Relaxed structures from a DFT study of a free-standing 0.45 nm diameter [100] nanowire of Al (Fm-3m); 4 atoms per repeat

They can include metastable forms, forms that only their symmetry keeps from distorting, and reference structures, such as a clean host or a free molecule. Many lattices were held, and may come from another functional.

A wire (4 Al atoms), relaxed in PBEsol:
4
Lattice="3.9884 0 0 0 13.8 0 0 -6.9 11.9512" pbc="T F F"
Al 2.015 3.19 4.631
Al 0.021 2.097 5.794
Al 0.03 4.805 6.159
Al 2.024 3.708 7.318

A wire (4 Al atoms), relaxed in PBEsol:
4
Lattice="3.9884 0 0 0 13.8 0 0 -6.9 11.9512" pbc="T F F"
Al 1.994 3.45 4.632
Al 0 2.107 5.976
Al 0 4.793 5.976
Al 1.994 3.45 7.319

A wire (4 Al atoms), relaxed in r2SCAN:
4
Lattice="3.9884 0 0 0 13.8 0 0 -6.9 11.9512" pbc="T F F"
Al 2.018 3.21 4.64
Al 0.023 2.109 5.815
Al 0.028 4.796 6.141
Al 2.022 3.685 7.306
